Relaxed point defects in DyTi2Ga4 (I4/mmm)

Each is one defect in a periodic cell, named by the atoms that it adds and removes. Nearby atoms may have rearranged, and its site needn't be the most stable one. Unless it was free, the lattice is the bulk crystal's, which may come from another functional.

One interstitial H atom (Dy2Ga8HTi4, net moment 2.9 μB), relaxed in r2SCAN with the lattice free:
15
Lattice="-3.3393 -3.3758 -2.7473 3.3393 3.3758 -2.7473 6.6761 -6.7491 -5.4947" pbc="T T T"
Ga 5.376 -8.056 -8.247
Ga 5.373 -5.459 -8.247
Dy 3.356 -3.398 -8.247
Ti 3.312 -6.762 -6.877
Ti 6.651 -3.386 -6.868
H 4.535 -6.751 -5.499
Dy 6.667 -6.742 -5.499
Ga 2.027 -4.695 -5.499
Ga 4.591 -4.573 -5.499
Ga 2.03 -2.072 -5.499
Ga 4.634 -2.022 -5.499
Ti -0.019 -3.378 -4.124
Ti 3.32 -0.003 -4.127
Ga 1.31 -1.378 -2.752
Ga 1.267 1.189 -2.752
